Relaxed surfaces of Ti5N6Li2 (R-3m)

Miller indices refer to the conventional cell with roughly a = 3.0 Å, c = 45.0 Å. A slab's termination, or an adsorbate's site, needn't be the most stable one. Unless it was free, the lattice is the bulk crystal's, which may come from another functional.

A (0001) slab (2 Li, 6 N and 5 Ti atoms), relaxed in PBEsol with the first 5 atoms held:
13
Lattice="2.9932 0 0 -1.4966 2.5922 0 0 0 28.3797" pbc="T T F"
Ti 1.497 0.864 11.772
N 0 1.728 12.989
Ti 0 0 14.19
N 1.497 0.864 15.391
Ti 0 1.728 16.607
Li 0 0 7.266
N 1.497 0.864 8.216
Ti 0 1.728 9.329
N 0 0 10.56
N 0 0 17.82
Ti 1.497 0.864 19.051
N 0 1.728 20.164
Li 0 0 21.114
